Relaxed structures: P6/mmm YGa2(10-11) on Fm-3m Cu(111)

3 cells of YGa2(10-11) on 13 of Cu(111), with [1-210] along [1-21]; the film is strained by +5.0% and +0.0% in the plane and −1.4% along its normal. The learned potential PET-MAD placed the film on the substrate, for up to three pairs of terminations. DFT then relaxed up to 6 Å on each side of the interface, with the rest of the substrate held and the rest of the film rigid, and the same atoms of each slab alone.

The interface (78 Cu, 30 Ga and 15 Y atoms), relaxed in r2SCAN+rVV10:
123
Lattice="0 4.3716 0 -16.4056 -2.1858 0 0 0 38.4" pbc="T T F"
Cu -15.143 -1.462 7.469
Cu -12.619 -1.462 7.469
Cu -13.881 0.724 7.469
Cu -11.357 0.724 7.469
Cu -8.833 0.724 7.469
Cu -6.309 0.724 7.469
Cu -3.785 0.724 7.469
Cu -1.261 0.724 7.469
Cu -10.095 2.909 7.469
Cu -7.571 2.909 7.469
Cu -5.047 2.909 7.469
Cu -2.523 2.909 7.469
Cu 0.001 2.909 7.469
Cu -13.882 -0.734 9.496
Cu -11.358 -0.734 9.496
Cu -8.834 -0.734 9.496
Cu -6.31 -0.734 9.496
Cu -15.144 1.452 9.496
Cu -12.62 1.452 9.496
Cu -10.096 1.452 9.496
Cu -7.572 1.452 9.496
Cu -5.048 1.452 9.496
Cu -2.524 1.452 9.496
Cu 0 1.452 9.496
Cu -3.786 3.638 9.496
Cu -1.262 3.638 9.496
Cu -16.401 -2.184 11.529
Cu -15.139 0.002 11.529
Cu -12.615 0.002 11.529
Cu -10.091 0.002 11.529
Cu -7.567 0.002 11.529
Cu -5.043 0.002 11.529
Cu -2.519 0.002 11.529
Cu -13.877 2.188 11.529
Cu -11.353 2.188 11.529
Cu -8.829 2.188 11.529
Cu -6.305 2.188 11.529
Cu -3.781 2.188 11.529
Cu -1.257 2.188 11.529
Cu -12.616 -1.456 13.577
Cu -15.146 -1.45 13.592
Cu -16.403 0.728 13.577
Cu -13.88 0.741 13.573
Cu -11.367 0.733 13.568
Cu -8.835 0.736 13.58
Cu -6.309 0.73 13.572
Cu -3.782 0.747 13.567
Cu -1.271 0.73 13.584
Cu -10.09 2.93 13.567
Cu -7.571 2.924 13.576
Cu -5.051 2.927 13.576
Cu -2.521 2.913 13.58
Cu -13.857 -0.699 15.608
Cu -11.36 -0.702 15.621
Cu -8.814 -0.707 15.632
Cu -6.303 -0.713 15.643
Cu -0.022 1.448 15.632
Cu -15.135 1.454 15.622
Cu -12.608 1.467 15.641
Cu -10.114 1.485 15.578
Cu -7.561 1.46 15.612
Cu -5.061 1.489 15.605
Cu -1.255 3.626 15.627
Cu -3.771 3.685 15.58
Cu -2.532 1.472 15.664
Cu -15.151 -0.046 17.642
Cu -10.051 0.036 17.627
Cu -4.988 0.092 17.63
Cu -13.855 2.242 17.631
Cu -8.854 2.159 17.597
Cu -3.836 2.294 17.633
Cu -2.473 -0.016 17.692
Cu -16.371 2.108 17.669
Cu -6.371 2.193 17.715
Cu -11.364 2.273 17.678
Cu -7.534 0.02 17.763
Cu -12.623 0.055 17.796
Cu -1.314 2.163 17.778
Ga -16.342 -0.989 19.712
Ga -10.896 1.046 19.704
Ga -5.401 3.266 19.698
Ga -12.09 -1.111 20.118
Y -8.856 -1.106 20.135
Y -14.315 1.122 20.139
Ga -6.614 1.066 20.102
Y -3.382 1.119 20.137
Ga -1.154 3.37 20.083
Ga -13.463 -1.084 22.236
Ga -7.997 1.099 22.222
Ga -2.524 3.308 22.22
Y -11.173 1.11 22.668
Y -0.236 1.12 22.668
Y -5.705 3.293 22.661
Ga -8.83 -1.085 23.132
Ga -14.301 1.104 23.134
Ga -3.359 1.116 23.134
Ga -10.434 -1.077 24.929
Ga -15.902 1.109 24.929
Ga -4.965 1.109 24.929
Y -13.553 -1.078 25.362
Y -8.084 1.107 25.362
Y -2.616 3.293 25.362
Ga -11.204 1.108 25.796
Ga -0.267 1.108 25.796
Ga -5.735 3.294 25.796
Ga -12.858 1.106 27.577
Ga -1.921 1.106 27.577
Ga -7.389 3.292 27.577
Y -10.489 -1.082 27.986
Y -15.957 1.104 27.986
Y -5.02 1.104 27.986
Ga -13.7 -1.08 28.474
Ga -8.231 1.106 28.474
Ga -2.763 3.292 28.474
Ga -15.347 -1.082 30.383
Ga -9.878 1.104 30.383
Ga -4.41 3.29 30.383
Y -13.005 1.106 30.629
Y -2.068 1.106 30.629
Y -7.536 3.292 30.629
Ga -11.023 -1.082 31.02
Ga -5.554 1.104 31.02
Ga -0.086 3.29 31.02

The strained slab of P6/mmm YGa2(10-11) alone (30 Ga and 15 Y atoms), relaxed in r2SCAN+rVV10:
45
Lattice="0 4.3716 0 -16.4056 -2.1858 0 0 0 25.6" pbc="T T F"
Ga -16.316 -1.079 7.094
Ga -10.846 1.106 7.096
Ga -5.377 3.292 7.096
Y -8.821 -1.08 7.476
Y -14.29 1.106 7.477
Y -3.353 1.106 7.477
Ga -11.952 -1.079 7.726
Ga -6.481 1.106 7.729
Ga -1.013 3.292 7.729
Ga -13.577 -1.081 9.626
Ga -8.114 1.105 9.622
Ga -2.646 3.291 9.621
Y -11.264 1.105 10.148
Y -0.326 1.105 10.147
Y -5.796 3.291 10.149
Ga -8.845 -1.083 10.596
Ga -14.316 1.103 10.594
Ga -3.375 1.103 10.597
Ga -10.485 -1.083 12.371
Ga -15.953 1.103 12.371
Ga -5.016 1.103 12.371
Y -13.604 -1.084 12.804
Y -8.135 1.102 12.804
Y -2.667 3.288 12.804
Ga -11.255 1.103 13.238
Ga -0.318 1.103 13.238
Ga -5.786 3.289 13.238
Ga -12.908 1.101 15.019
Ga -1.972 1.101 15.019
Ga -7.44 3.287 15.019
Y -10.54 -1.087 15.428
Y -16.008 1.099 15.428
Y -5.071 1.098 15.428
Ga -13.75 -1.085 15.916
Ga -8.282 1.101 15.916
Ga -2.813 3.287 15.916
Ga -15.398 -1.087 17.825
Ga -9.929 1.099 17.825
Ga -4.46 3.284 17.825
Y -13.056 1.101 18.071
Y -2.119 1.101 18.071
Y -7.587 3.286 18.071
Ga -11.074 -1.087 18.462
Ga -5.605 1.099 18.462
Ga -0.137 3.284 18.462
